Relaxed structures from a DFT study of these cases:
- the reaction Ru(dmbd)(CO)3 → Ru(dmbd)(CO)2* + CO (Ru(dmbd)(CO)3 = tricarbonyl(2,3-dimethylbutadiene)ruthenium) on methylated amorphous SiO2 (a model of SiOCH), with 2.8 Si-CH3 and 1.4 OH per nm²
- the reaction O-H* + Ru(dmbd)(CO)3 → O-Ru(CO)3(dmbd·H)* (Ru(dmbd)(CO)3 = tricarbonyl(2,3-dimethylbutadiene)ruthenium) on methylated amorphous SiO2 (a model of SiOCH), with 2.8 Si-CH3 and 1.4 OH per nm²
- tricarbonyl(2,3-dimethylbutadiene)ruthenium adsorbed on methylated amorphous SiO2 (a model of SiOCH), with 2.8 Si-CH3 and 1.4 OH per nm²

They can include metastable forms and reference structures, such as a clean host or a free molecule. Learned potentials proposed many of the starting structures, and made any amorphous part.

A slab (C13H30O59RuSi29), relaxed in r2SCAN+rVV10 with the first 34 atoms held:
132
Lattice="12.0481 0 0 -0.1842 12.0409 0 0 0 32.5" pbc="T T F"
H 6.495 8.504 6
H 1.397 2.37 6.221
H 5.891 4.253 6.189
H 11.44 11.547 6.236
O 0.269 11.59 6.618
O 0.771 2.226 6.933
O 8.161 3.645 7.092
H 10.634 4.226 7.212
Si 6.606 3.958 7.436
Si 6.571 8.685 7.449
Si 0.771 0.764 7.654
O 7.192 10.182 7.744
H 2.94 4.14 7.884
Si 9.444 3.98 8.027
O 5.941 2.668 8.148
O 7.549 7.546 8.092
O 5.076 8.57 8.086
O 2.237 0.405 8.21
O 6.488 5.182 8.481
O 9.145 0.083 8.704
O 11.695 0.874 8.784
O 9.067 5.368 8.81
O 3.884 10.753 8.875
O 9.703 2.679 8.951
Si 7.654 6.183 8.968
Si 7.948 10.878 9
Si 3.326 0.06 9.346
Si 10.2 1.178 9.301
Si 4.285 9.267 9.312
O 8.806 9.659 9.647
O 2.968 8.441 9.835
O 6.863 11.426 10.101
O 5.329 9.28 10.562
O 2.308 11.819 10.685
Si 3.009 4.299 9.334
O 3.011 5.893 9.475
O 4.475 1.164 9.665
Si 5.367 2.518 9.671
O 4.378 3.744 9.99
O 1.797 3.604 10.162
O 7.302 6.471 10.514
Si 2.855 7.026 10.586
O 6.538 2.653 10.811
O 10.328 1.079 10.903
Si 9.21 9.478 11.207
O 1.42 6.796 11.307
O 10.706 9.994 11.444
O 11.733 3.244 11.572
O 4.141 7.038 11.588
Si 1.304 3.314 11.68
O 9.015 7.97 11.724
Si 7.099 11.468 11.714
Si 10.477 2.308 11.946
O 9.059 3.148 11.883
Si 4.97 8.41 11.923
O 7.923 0.859 12.038
Si 7.583 2.424 12.034
Si 7.667 7.097 11.951
Si 2.004 0.294 12.13
O 8.206 10.372 12.093
O 1.977 1.926 12.219
O 0.313 11.828 12.315
O 6.411 7.98 12.521
O 1.689 4.571 12.66
Si 11.468 10.566 12.744
Si 1.163 6.12 12.765
O 5.879 11.259 12.752
O 3.978 9.256 12.875
O 7.98 5.959 13.028
O 0.344 9.335 13.226
O 11.694 6.146 13.343
O 2.729 11.617 13.261
O 10.772 1.762 13.428
O 7.095 2.771 13.544
H 9.229 3.909 13.688
O 1.943 7.147 13.774
O 10.426 11.155 13.857
Si 3.352 10.286 13.963
Si 1.151 8.476 14.342
Si 5.957 11.269 14.422
Si 10.305 0.607 14.464
O 9.219 4.293 14.576
Si 8.507 5.764 14.559
O 8.746 0.902 14.73
H 8.242 10.312 14.695
H 6.957 9.122 14.848
O 6.194 0.769 14.905
Si 7.412 1.838 14.888
Si 11.283 6.513 14.917
O 9.691 6.832 14.931
O 2.271 9.498 14.89
H 2.987 1.595 15.037
O 4.518 10.743 14.953
C 7.245 10.146 15.092
H 6.264 5.37 15.443
O 0.035 7.892 15.355
H 4.624 3.213 15.521
H 1.269 1.819 15.617
H 3.666 4.687 15.577
C 7.114 5.989 15.733
H 6.791 7.032 15.718
O 11.139 0.777 15.839
C 2.326 1.933 15.828
H 11.432 4.205 15.752
H 0.875 5.116 16.031
C 11.832 5.174 16.047
C 3.994 3.823 16.168
H 7.269 10.244 16.18
H 11.33 12.033 16.248
C 7.475 2.692 16.508
C 2.791 3.047 16.603
H 8.427 3.2 16.65
H 6.667 3.403 16.658
H 7.396 5.744 16.758
H 4.587 4.2 17
H 11.532 5.375 17.078
H 7.377 1.911 17.266
H 0.225 2.289 17.255
O 0.703 10.871 17.355
C 1.443 11.717 17.605
O 5.482 0.028 17.697
C 4.44 0.507 17.701
C 2.061 3.36 17.786
Ru 2.673 1.231 17.898
C 0.911 2.542 18.053
H 2.055 5.411 18.371
C 2.468 4.459 18.721
H 3.548 4.574 18.8
H 0.44 2.677 19.021
H 2.067 4.278 19.718
C 2.879 1.2 19.796
O 2.952 1.211 20.94

A slab (C13H30O59RuSi29), relaxed in r2SCAN+rVV10 with the first 34 atoms held:
132
Lattice="12.0481 0 0 -0.1842 12.0409 0 0 0 32.5" pbc="T T F"
H 6.495 8.504 6
H 1.397 2.37 6.221
H 5.891 4.253 6.189
H 11.44 11.547 6.236
O 0.269 11.59 6.618
O 0.771 2.226 6.933
O 8.161 3.645 7.092
H 10.634 4.226 7.212
Si 6.606 3.958 7.436
Si 6.571 8.685 7.449
Si 0.771 0.764 7.654
O 7.192 10.182 7.744
H 2.94 4.14 7.884
Si 9.444 3.98 8.027
O 5.941 2.668 8.148
O 7.549 7.546 8.092
O 5.076 8.57 8.086
O 2.237 0.405 8.21
O 6.488 5.182 8.481
O 9.145 0.083 8.704
O 11.695 0.874 8.784
O 9.067 5.368 8.81
O 3.884 10.753 8.875
O 9.703 2.679 8.951
Si 7.654 6.183 8.968
Si 7.948 10.878 9
Si 3.326 0.06 9.346
Si 10.2 1.178 9.301
Si 4.285 9.267 9.312
O 8.806 9.659 9.647
O 2.968 8.441 9.835
O 6.863 11.426 10.101
O 5.329 9.28 10.562
O 2.308 11.819 10.685
Si 3.019 4.301 9.331
O 3.018 5.895 9.468
O 4.473 1.164 9.663
Si 5.368 2.514 9.671
O 4.385 3.745 9.991
O 1.804 3.606 10.153
O 7.299 6.466 10.513
Si 2.853 7.024 10.582
O 6.537 2.626 10.812
O 10.327 1.087 10.904
Si 9.202 9.477 11.212
O 1.413 6.787 11.294
O 11.728 3.264 11.54
O 10.685 10.015 11.475
O 4.137 7.034 11.586
Si 1.299 3.317 11.666
O 9.015 7.963 11.718
Si 7.094 11.466 11.716
Si 10.47 2.333 11.927
O 9.044 3.155 11.867
Si 7.668 7.091 11.949
Si 4.969 8.405 11.921
Si 7.582 2.413 12.037
Si 2.001 0.29 12.13
O 7.934 0.847 12.066
O 8.18 10.352 12.095
O 1.963 1.927 12.21
O 0.311 11.828 12.329
O 6.409 7.971 12.518
O 1.685 4.57 12.655
O 5.866 11.265 12.747
Si 1.159 6.121 12.758
Si 11.437 10.595 12.78
O 3.977 9.249 12.873
O 7.98 5.953 13.026
O 0.281 9.348 13.285
O 2.733 11.613 13.255
O 10.77 1.817 13.416
O 11.697 6.129 13.355
O 7.086 2.766 13.541
H 9.222 3.907 13.74
O 1.933 7.166 13.751
O 10.397 11.229 13.869
Si 3.352 10.281 13.96
Si 1.135 8.477 14.355
Si 5.963 11.252 14.416
Si 10.336 0.681 14.491
O 9.189 4.303 14.621
Si 8.493 5.786 14.565
H 7.047 9.118 14.73
H 8.269 10.38 14.74
O 8.799 1.022 14.846
O 6.234 0.739 14.92
Si 7.395 1.867 14.909
H 1.893 2.066 14.885
Si 11.273 6.496 14.925
O 9.688 6.849 14.911
O 2.265 9.499 14.885
O 4.522 10.734 14.949
C 7.262 10.133 15.065
H 3.625 2.033 15.228
H 6.246 5.435 15.431
O 0.055 7.849 15.383
H 4.187 4.046 15.518
H 2.901 5.244 15.517
C 2.642 1.808 15.641
H 11.608 4.158 15.573
C 7.1 6.042 15.729
H 6.793 7.09 15.706
H 2.578 0.733 15.806
O 11.295 0.734 15.791
C 11.734 5.123 16.063
C 3.572 4.67 16.166
H 7.226 10.151 16.157
H 11.322 1.523 16.337
H 0.721 5.227 16.386
C 7.258 2.772 16.493
H 6.329 3.338 16.55
H 8.092 3.438 16.689
H 4.212 5.39 16.677
H 7.359 5.795 16.76
C 2.336 2.546 16.908
H 11.11 5.133 16.96
C 2.779 3.877 17.16
H 7.222 2.014 17.28
H 1.419 0.84 17.842
C 1.618 1.898 17.969
O 5.116 0.004 18.08
C 4.53 0.953 18.344
H 0.859 2.435 18.527
C 2.441 4.421 18.453
H 2.892 5.375 18.703
Ru 3.579 2.57 18.75
H 1.437 4.3 18.843
C 5.173 3.561 19.062
O 6.093 4.221 19.252
C 3.129 2.223 20.579
O 2.807 2.023 21.658

A slab (C13H30O59RuSi29), relaxed in r2SCAN+rVV10 with the first 34 atoms held:
132
Lattice="12.0481 0 0 -0.1842 12.0409 0 0 0 32.5" pbc="T T F"
H 6.495 8.504 6
H 1.397 2.37 6.221
H 5.891 4.253 6.189
H 11.44 11.547 6.236
O 0.269 11.59 6.618
O 0.771 2.226 6.933
O 8.161 3.645 7.092
H 10.634 4.226 7.212
Si 6.606 3.958 7.436
Si 6.571 8.685 7.449
Si 0.771 0.764 7.654
O 7.192 10.182 7.744
H 2.94 4.14 7.884
Si 9.444 3.98 8.027
O 5.941 2.668 8.148
O 7.549 7.546 8.092
O 5.076 8.57 8.086
O 2.237 0.405 8.21
O 6.488 5.182 8.481
O 9.145 0.083 8.704
O 11.695 0.874 8.784
O 9.067 5.368 8.81
O 3.884 10.753 8.875
O 9.703 2.679 8.951
Si 7.654 6.183 8.968
Si 7.948 10.878 9
Si 3.326 0.06 9.346
Si 10.2 1.178 9.301
Si 4.285 9.267 9.312
O 8.806 9.659 9.647
O 2.968 8.441 9.835
O 6.863 11.426 10.101
O 5.329 9.28 10.562
O 2.308 11.819 10.685
Si 3.013 4.297 9.331
O 3.013 5.892 9.465
O 4.474 1.163 9.664
Si 5.367 2.516 9.67
O 4.38 3.743 9.99
O 1.799 3.599 10.156
O 7.31 6.467 10.516
Si 2.854 7.022 10.578
O 6.54 2.639 10.806
O 10.327 1.083 10.904
Si 9.202 9.485 11.212
O 1.414 6.787 11.29
O 10.681 10.034 11.472
O 11.732 3.247 11.562
O 4.142 7.029 11.578
Si 1.302 3.313 11.673
O 9.024 7.972 11.72
Si 7.09 11.469 11.717
Si 10.471 2.316 11.942
O 9.049 3.149 11.882
Si 4.977 8.396 11.916
O 7.928 0.852 12.049
Si 7.578 2.418 12.036
Si 7.681 7.093 11.952
Si 2.008 0.295 12.13
O 8.178 10.357 12.098
O 1.976 1.928 12.221
O 0.319 11.834 12.338
O 6.416 7.968 12.517
O 1.689 4.571 12.65
Si 1.164 6.119 12.754
Si 11.441 10.599 12.778
O 5.865 11.274 12.755
O 3.987 9.243 12.869
O 8.006 5.964 13.032
O 0.288 9.346 13.265
O 2.743 11.613 13.252
O 10.764 1.785 13.428
O 11.702 6.135 13.351
O 7.067 2.768 13.534
H 9.217 3.898 13.712
O 1.939 7.167 13.741
Si 3.358 10.275 13.946
O 10.423 11.218 13.894
Si 1.139 8.474 14.335
Si 5.952 11.272 14.424
Si 10.286 0.67 14.506
O 9.199 4.283 14.599
Si 8.509 5.767 14.572
H 8.252 10.364 14.725
O 8.731 0.967 14.781
H 6.999 9.132 14.788
O 6.182 0.761 14.931
Si 7.367 1.867 14.902
Si 11.303 6.488 14.93
O 2.263 9.501 14.869
O 9.713 6.811 14.955
O 4.513 10.729 14.955
C 7.248 10.153 15.083
O 0.061 7.864 15.376
H 6.25 5.422 15.459
H 11.439 4.175 15.735
C 7.113 6.031 15.731
H 6.808 7.079 15.689
H 2.828 0.415 15.753
O 11.033 0.858 15.924
H 1.609 1.756 15.932
H 11.963 0.63 16.017
H 0.896 5.075 16.042
C 11.852 5.135 16.047
H 7.239 10.208 16.174
C 2.2 0.988 16.422
C 7.326 2.767 16.497
H 6.443 3.395 16.594
O 3.966 4.423 16.619
H 8.216 3.371 16.65
H 7.386 5.808 16.763
H 11.54 5.327 17.076
C 3.704 3.492 17.235
H 2.629 10.554 17.222
H 7.284 2.004 17.278
H 0.685 2.855 17.304
H 0.901 10.333 17.441
C 1.731 0.319 17.612
C 1.772 10.89 17.803
O 5.576 0.103 18.031
C 4.682 0.818 18.087
Ru 3.128 1.933 18.178
C 1.012 2.539 18.286
C 1.102 1.14 18.596
H 1.927 10.623 18.847
H 0.679 3.189 19.088
H 11.629 0.225 19.765
C 0.599 0.602 19.9
C 3.503 2.478 19.969
H 1.024 11.829 20.291
H 0.558 1.394 20.647
O 3.686 2.807 21.052

A slab (C13H30O59RuSi29), relaxed in r2SCAN+rVV10 with the first 34 atoms held:
132
Lattice="12.0481 0 0 -0.1842 12.0409 0 0 0 32.5" pbc="T T F"
H 6.495 8.504 6
H 1.397 2.37 6.221
H 5.891 4.253 6.189
H 11.44 11.547 6.236
O 0.269 11.59 6.618
O 0.771 2.226 6.933
O 8.161 3.645 7.092
H 10.634 4.226 7.212
Si 6.606 3.958 7.436
Si 6.571 8.685 7.449
Si 0.771 0.764 7.654
O 7.192 10.182 7.744
H 2.94 4.14 7.884
Si 9.444 3.98 8.027
O 5.941 2.668 8.148
O 7.549 7.546 8.092
O 5.076 8.57 8.086
O 2.237 0.405 8.21
O 6.488 5.182 8.481
O 9.145 0.083 8.704
O 11.695 0.874 8.784
O 9.067 5.368 8.81
O 3.884 10.753 8.875
O 9.703 2.679 8.951
Si 7.654 6.183 8.968
Si 7.948 10.878 9
Si 3.326 0.06 9.346
Si 10.2 1.178 9.301
Si 4.285 9.267 9.312
O 8.806 9.659 9.647
O 2.968 8.441 9.835
O 6.863 11.426 10.101
O 5.329 9.28 10.562
O 2.308 11.819 10.685
Si 3.015 4.298 9.33
O 3.011 5.893 9.464
O 4.472 1.164 9.662
Si 5.366 2.515 9.67
O 4.384 3.746 9.989
O 1.804 3.598 10.151
O 7.313 6.462 10.518
Si 2.851 7.022 10.578
O 6.534 2.626 10.81
O 10.325 1.087 10.903
Si 9.204 9.487 11.213
O 1.408 6.79 11.286
O 11.731 3.259 11.542
O 10.678 10.044 11.488
O 4.139 7.028 11.577
Si 1.303 3.314 11.667
O 9.027 7.972 11.718
Si 7.089 11.467 11.716
Si 10.465 2.338 11.922
O 9.038 3.158 11.86
Si 4.975 8.395 11.917
Si 7.577 2.414 12.037
Si 7.685 7.092 11.952
Si 2.012 0.293 12.134
O 7.929 0.847 12.066
O 8.174 10.353 12.097
O 1.973 1.928 12.214
O 0.32 11.838 12.351
O 6.415 7.961 12.514
O 1.689 4.574 12.644
O 5.858 11.263 12.742
Si 1.16 6.121 12.75
Si 11.428 10.617 12.797
O 3.986 9.233 12.878
O 8.018 5.968 13.038
O 2.75 11.601 13.243
O 0.259 9.36 13.303
O 10.748 1.825 13.414
O 11.702 6.125 13.36
O 7.079 2.767 13.539
O 1.932 7.177 13.733
H 9.209 3.883 13.75
O 10.403 11.258 13.897
Si 3.36 10.273 13.954
Si 1.132 8.477 14.345
Si 5.961 11.252 14.41
Si 10.301 0.719 14.507
O 9.174 4.277 14.631
Si 8.509 5.771 14.581
H 7.052 9.123 14.707
H 8.273 10.387 14.706
O 8.756 1.005 14.848
O 6.201 0.741 14.91
Si 7.363 1.869 14.912
Si 11.311 6.469 14.944
O 2.264 9.498 14.882
O 9.722 6.8 14.972
C 7.272 10.137 15.045
O 4.527 10.715 14.955
H 6.237 5.46 15.432
O 0.075 7.841 15.393
O 2.045 1.185 15.636
C 7.102 6.054 15.726
H 6.816 7.107 15.69
H 0.047 1.056 15.767
H 11.43 4.153 15.76
O 11.145 0.932 15.871
H 0.896 5.036 16.045
C 11.854 5.111 16.059
H 7.25 10.152 16.137
C 7.212 2.77 16.501
H 6.279 3.332 16.557
C 2.484 0.928 16.672
H 8.047 3.436 16.694
H 7.354 5.816 16.76
H 11.553 5.315 17.09
H -0.158 10.957 17.148
H 1.095 9.703 17.186
H 7.185 2.008 17.283
C 0.437 10.315 17.798
O 5.691 11.639 17.8
C 4.621 12.008 17.98
H 2.868 9.044 18.089
H 11.79 9.642 18.309
Ru 3.029 0.51 18.439
H 0.142 0.831 18.563
C 1.179 11.124 18.816
C 3.398 2.282 19.062
C 2.962 9.31 19.141
C 0.945 0.415 19.161
H 4.018 9.294 19.409
O 3.588 3.336 19.468
C 2.36 10.646 19.457
H 2.463 8.533 19.729
H 0.937 0.731 20.196
C 2.981 11.544 20.394
H 3.951 11.246 20.774
H 2.559 0.047 21.108

A slab (C13H30O59RuSi29), relaxed in r2SCAN+rVV10 with the first 34 atoms held:
132
Lattice="12.0481 0 0 -0.1842 12.0409 0 0 0 32.5" pbc="T T F"
H 6.495 8.504 6
H 1.397 2.37 6.221
H 5.891 4.253 6.189
H 11.44 11.547 6.236
O 0.269 11.59 6.618
O 0.771 2.226 6.933
O 8.161 3.645 7.092
H 10.634 4.226 7.212
Si 6.606 3.958 7.436
Si 6.571 8.685 7.449
Si 0.771 0.764 7.654
O 7.192 10.182 7.744
H 2.94 4.14 7.884
Si 9.444 3.98 8.027
O 5.941 2.668 8.148
O 7.549 7.546 8.092
O 5.076 8.57 8.086
O 2.237 0.405 8.21
O 6.488 5.182 8.481
O 9.145 0.083 8.704
O 11.695 0.874 8.784
O 9.067 5.368 8.81
O 3.884 10.753 8.875
O 9.703 2.679 8.951
Si 7.654 6.183 8.968
Si 7.948 10.878 9
Si 3.326 0.06 9.346
Si 10.2 1.178 9.301
Si 4.285 9.267 9.312
O 8.806 9.659 9.647
O 2.968 8.441 9.835
O 6.863 11.426 10.101
O 5.329 9.28 10.562
O 2.308 11.819 10.685
Si 3.012 4.299 9.331
O 3.008 5.894 9.468
O 4.473 1.164 9.662
Si 5.365 2.516 9.669
O 4.38 3.745 9.989
O 1.797 3.606 10.153
O 7.304 6.465 10.515
Si 2.849 7.024 10.581
O 6.534 2.63 10.809
O 10.319 1.085 10.904
Si 9.203 9.48 11.212
O 1.408 6.799 11.293
O 11.72 3.259 11.539
O 10.682 10.024 11.48
O 4.136 7.03 11.582
Si 1.291 3.317 11.668
O 9.016 7.968 11.722
Si 7.092 11.465 11.713
Si 10.463 2.33 11.93
O 9.036 3.153 11.876
Si 4.966 8.401 11.917
Si 7.572 2.413 12.039
Si 7.67 7.092 11.951
Si 2.003 0.297 12.131
O 7.923 0.847 12.066
O 8.183 10.356 12.096
O 1.96 1.929 12.207
O 0.311 11.836 12.326
O 6.406 7.966 12.518
O 1.667 4.577 12.649
O 5.862 11.249 12.738
Si 1.145 6.126 12.752
Si 11.439 10.604 12.781
O 3.968 9.247 12.862
O 7.992 5.959 13.032
O 11.677 6.149 13.34
O 0.291 9.36 13.279
O 2.726 11.614 13.265
O 10.763 1.815 13.419
O 7.065 2.759 13.541
H 9.21 3.882 13.75
O 1.92 7.162 13.754
O 10.418 11.231 13.895
Si 3.35 10.277 13.954
Si 1.132 8.48 14.35
Si 5.972 11.225 14.402
Si 10.326 0.695 14.503
O 9.162 4.278 14.631
Si 8.486 5.766 14.573
H 7.071 9.092 14.69
H 8.281 10.367 14.716
O 8.779 1.017 14.824
O 6.236 0.707 14.919
Si 7.377 1.855 14.901
O 3.613 2.331 14.878
Si 11.281 6.497 14.92
O 2.269 9.491 14.884
O 4.531 10.708 14.943
O 9.688 6.811 14.956
C 7.277 10.105 15.04
H 6.222 5.416 15.428
O 0.038 7.869 15.374
H 11.438 4.175 15.737
C 7.075 6.031 15.721
H 6.766 7.077 15.68
O 11.198 0.901 15.845
C 3.49 1.839 15.904
H 0.889 5.094 15.981
C 11.846 5.143 16.028
H 7.24 10.11 16.131
H 11.698 0.16 16.199
C 7.213 2.752 16.493
H 6.27 3.3 16.535
H 8.038 3.431 16.69
H 7.335 5.802 16.755
H 3.105 4.644 16.953
H 11.572 5.343 17.066
O 0.906 11.113 17.152
H 7.188 1.99 17.277
H 1.204 3.202 17.326
C 1.766 11.858 17.331
C 4.831 0.133 17.718
Ru 3.228 1.174 17.687
O 5.607 11.557 17.83
C 3.519 4.479 17.948
H 4.606 4.498 17.875
C 1.704 2.694 18.142
C 2.988 3.206 18.537
H 3.212 5.325 18.57
H 1.029 2.286 18.883
H 5.693 3.289 19.172
C 3.729 2.407 19.457
C 3.097 1.185 19.882
C 5.106 2.767 19.926
H 2.053 1.187 20.172
H 5.651 1.872 20.226
H 3.712 0.504 20.459
H 5.037 3.416 20.805

A slab (C13H30O59RuSi29), relaxed in r2SCAN+rVV10 with the first 34 atoms held:
132
Lattice="12.0481 0 0 -0.1842 12.0409 0 0 0 32.5" pbc="T T F"
H 6.495 8.504 6
H 1.397 2.37 6.221
H 5.891 4.253 6.189
H 11.44 11.547 6.236
O 0.269 11.59 6.618
O 0.771 2.226 6.933
O 8.161 3.645 7.092
H 10.634 4.226 7.212
Si 6.606 3.958 7.436
Si 6.571 8.685 7.449
Si 0.771 0.764 7.654
O 7.192 10.182 7.744
H 2.94 4.14 7.884
Si 9.444 3.98 8.027
O 5.941 2.668 8.148
O 7.549 7.546 8.092
O 5.076 8.57 8.086
O 2.237 0.405 8.21
O 6.488 5.182 8.481
O 9.145 0.083 8.704
O 11.695 0.874 8.784
O 9.067 5.368 8.81
O 3.884 10.753 8.875
O 9.703 2.679 8.951
Si 7.654 6.183 8.968
Si 7.948 10.878 9
Si 3.326 0.06 9.346
Si 10.2 1.178 9.301
Si 4.285 9.267 9.312
O 8.806 9.659 9.647
O 2.968 8.441 9.835
O 6.863 11.426 10.101
O 5.329 9.28 10.562
O 2.308 11.819 10.685
Si 3.013 4.298 9.333
O 3.001 5.893 9.473
O 4.472 1.165 9.664
Si 5.366 2.517 9.67
O 4.384 3.748 9.989
O 1.804 3.594 10.157
O 7.304 6.47 10.514
Si 2.848 7.024 10.586
O 6.539 2.631 10.806
O 10.326 1.084 10.904
Si 9.205 9.481 11.212
O 1.413 6.795 11.309
O 10.684 10.032 11.473
O 11.732 3.251 11.552
O 4.14 7.031 11.58
Si 1.303 3.317 11.675
O 9.02 7.969 11.72
Si 7.096 11.467 11.713
Si 10.471 2.324 11.935
O 9.046 3.151 11.879
Si 4.97 8.4 11.917
Si 7.579 2.414 12.035
Si 7.672 7.094 11.951
Si 2.013 0.298 12.132
O 7.933 0.849 12.057
O 8.185 10.357 12.097
O 1.976 1.931 12.225
O 0.322 11.839 12.337
O 6.412 7.975 12.517
O 1.686 4.574 12.652
O 5.869 11.263 12.746
Si 1.165 6.122 12.774
Si 11.446 10.602 12.775
O 3.974 9.246 12.866
O 7.986 5.959 13.028
O 0.298 9.356 13.262
O 2.748 11.62 13.259
O 10.768 1.798 13.421
O 11.704 6.129 13.376
O 7.065 2.754 13.535
H 9.225 3.913 13.73
O 1.936 7.177 13.759
O 10.431 11.226 13.895
Si 3.359 10.278 13.953
Si 1.136 8.485 14.347
Si 5.972 11.241 14.41
Si 10.31 0.682 14.503
O 9.17 4.293 14.617
Si 8.487 5.781 14.571
H 7.058 9.109 14.73
H 8.282 10.37 14.722
O 8.764 0.997 14.814
O 6.216 0.725 14.934
Si 7.376 1.863 14.903
Si 11.276 6.513 14.942
O 9.685 6.84 14.927
O 2.258 9.518 14.884
O 4.536 10.707 14.948
C 7.278 10.127 15.057
H 2.093 1.68 15.407
O 3.506 4.796 15.422
H 6.233 5.421 15.442
O 0.041 7.888 15.374
C 7.087 6.037 15.728
H 6.771 7.082 15.689
H 3.718 1.092 15.782
H 11.362 4.221 15.813
O 11.107 0.876 15.897
H 11.96 0.456 16.019
H 2.333 0.063 16.094
C 2.684 1.103 16.121
H 0.811 5.117 16.149
C 11.771 5.186 16.109
H 7.254 10.147 16.15
C 7.243 2.768 16.485
H 6.291 3.298 16.547
C 3.395 4.373 16.484
H 8.055 3.466 16.661
H 7.352 5.811 16.762
H 0.735 2.749 17.009
H 11.425 5.413 17.121
H 5.085 0.668 17.326
H 7.25 2.021 17.282
C 2.509 1.645 17.508
C 1.381 2.466 17.831
Ru 3.228 3.617 18.234
C 4.702 0.615 18.345
C 3.463 1.433 18.546
H 4.295 11.605 18.56
H 0.866 2.343 18.775
C 4.979 4.162 18.756
H 5.486 0.929 19.035
O 6.014 4.484 19.131
C 2.259 5.017 19.105
O 1.624 5.822 19.613
C 3.173 2.076 19.802
H 2.175 2.025 20.219
H 3.96 2.043 20.548

A slab (C4H20O56Si29), relaxed in r2SCAN+rVV10 with the first 34 atoms held:
109
Lattice="12.0481 0 0 -0.1842 12.0409 0 0 0 32.5" pbc="T T F"
H 6.495 8.504 6
H 1.397 2.37 6.221
H 5.891 4.253 6.189
H 11.44 11.547 6.236
O 0.269 11.59 6.618
O 0.771 2.226 6.933
O 8.161 3.645 7.092
H 10.634 4.226 7.212
Si 6.606 3.958 7.436
Si 6.571 8.685 7.449
Si 0.771 0.764 7.654
O 7.192 10.182 7.744
H 2.94 4.14 7.884
Si 9.444 3.98 8.027
O 5.941 2.668 8.148
O 7.549 7.546 8.092
O 5.076 8.57 8.086
O 2.237 0.405 8.21
O 6.488 5.182 8.481
O 9.145 0.083 8.704
O 11.695 0.874 8.784
O 9.067 5.368 8.81
O 3.884 10.753 8.875
O 9.703 2.679 8.951
Si 7.654 6.183 8.968
Si 7.948 10.878 9
Si 3.326 0.06 9.346
Si 10.2 1.178 9.301
Si 4.285 9.267 9.312
O 8.806 9.659 9.647
O 2.968 8.441 9.835
O 6.863 11.426 10.101
O 5.329 9.28 10.562
O 2.308 11.819 10.685
Si 3.013 4.298 9.331
O 3.009 5.892 9.47
O 4.473 1.164 9.663
Si 5.367 2.515 9.67
O 4.382 3.745 9.99
O 1.799 3.597 10.152
O 7.307 6.466 10.516
Si 2.85 7.024 10.582
O 6.538 2.631 10.808
O 10.325 1.085 10.904
Si 9.203 9.482 11.212
O 1.41 6.794 11.295
O 10.683 10.028 11.472
O 11.729 3.253 11.553
O 4.138 7.032 11.582
Si 1.3 3.314 11.669
O 9.019 7.97 11.721
Si 7.092 11.467 11.715
Si 10.469 2.324 11.935
O 9.044 3.151 11.879
Si 4.969 8.402 11.918
Si 7.577 2.414 12.038
Si 7.674 7.093 11.952
Si 2.01 0.295 12.132
O 7.929 0.848 12.061
O 8.183 10.358 12.097
O 1.972 1.928 12.215
O 0.319 11.832 12.335
O 6.409 7.968 12.517
O 1.69 4.573 12.644
O 5.864 11.261 12.744
Si 1.161 6.12 12.757
Si 11.442 10.598 12.776
O 3.971 9.247 12.866
O 8 5.963 13.033
O 0.287 9.348 13.271
O 2.739 11.619 13.263
O 10.765 1.796 13.421
O 11.701 6.125 13.361
O 7.065 2.763 13.537
H 9.215 3.892 13.733
O 1.936 7.167 13.747
O 10.422 11.223 13.891
Si 3.355 10.279 13.957
Si 1.137 8.476 14.344
Si 5.965 11.247 14.411
Si 10.307 0.681 14.502
O 9.174 4.279 14.618
Si 8.502 5.77 14.573
H 7.063 9.118 14.714
H 8.278 10.387 14.725
O 8.766 1.011 14.82
O 6.217 0.731 14.924
Si 7.371 1.867 14.906
Si 11.299 6.483 14.939
O 2.257 9.507 14.881
O 4.531 10.71 14.949
O 9.708 6.809 14.953
C 7.274 10.133 15.053
H 6.233 5.454 15.432
O 0.055 7.862 15.377
C 7.101 6.044 15.728
H 6.815 7.097 15.703
H 11.432 4.173 15.783
O 11.125 0.857 15.888
H 11.897 0.311 16.039
H 0.879 5.081 16.082
C 11.836 5.141 16.075
H 7.246 10.144 16.146
C 7.245 2.766 16.497
H 6.33 3.355 16.557
H 8.101 3.406 16.69
H 7.358 5.795 16.758
H 11.515 5.357 17.097
H 7.197 2.004 17.279
